Relaxed crystal structures

LiNbO2 (R-3m), relaxed in r2SCAN:
{"group": "R-3m", "cell": {"a": 2.895, "c": 31.849}, "sites": [["Li", "3a", 0, 0, 0], ["Li", "3b", 0, 0, 0.5], ["Nb", "6c", 0, 0, 0.0847], ["O", "6c", 0, 0, 0.2906], ["O", "6c", 0, 0, 0.207]]}

Li3PdNb2O4 (R-3m), relaxed in r2SCAN:
{"group": "R-3m", "cell": {"a": 2.889, "c": 43.609}, "sites": [["Li", "3a", 0, 0, 0], ["Li", "6c", 0, 0, 0.1198], ["Pd", "3b", 0, 0, 0.5], ["Nb", "6c", 0, 0, 0.3933], ["O", "6c", 0, 0, 0.3039], ["O", "6c", 0, 0, 0.243]]}

Li3AgNb2O4 (R-3m), relaxed in r2SCAN:
{"group": "R-3m", "cell": {"a": 2.896, "c": 45.267}, "sites": [["Li", "3a", 0, 0, 0], ["Li", "6c", 0, 0, 0.1149], ["Ag", "3b", 0, 0, 0.5], ["Nb", "6c", 0, 0, 0.3911], ["O", "6c", 0, 0, 0.3049], ["O", "6c", 0, 0, 0.246]]}

Li3CdNb2O4 (R-3m), relaxed in r2SCAN:
{"group": "R-3m", "cell": {"a": 2.91, "c": 46.541}, "sites": [["Li", "3a", 0, 0, 0], ["Li", "6c", 0, 0, 0.1116], ["Cd", "3b", 0, 0, 0.5], ["Nb", "6c", 0, 0, 0.3894], ["O", "6c", 0, 0, 0.3057], ["O", "6c", 0, 0, 0.2486]]}

Li5AgNb4O8 (R-3m), relaxed in r2SCAN:
{"group": "R-3m", "cell": {"a": 2.901, "c": 76.483}, "sites": [["Li", "3a", 0, 0, 0], ["Li", "6c", 0, 0, 0.0682], ["Li", "6c", 0, 0, 0.1362], ["Ag", "3b", 0, 0, 0.5], ["Nb", "6c", 0, 0, 0.2992], ["Nb", "6c", 0, 0, 0.4357], ["O", "6c", 0, 0, 0.3501], ["O", "6c", 0, 0, 0.3848], ["O", "6c", 0, 0, 0.2483], ["O", "6c", 0, 0, 0.2135]]}

LiRh3NbO8 (R-3m), relaxed in r2SCAN:
{"group": "R-3m", "cell": {"a": 6.065, "c": 14.361}, "sites": [["Nb", "3a", 0, 0, 0], ["Rh", "9e", 0.5, 0, 0], ["Li", "3b", 0, 0, 0.5], ["O", "6c", 0, 0, 0.2692], ["O", "18h", 0.502, 0.498, 0.2599]]}
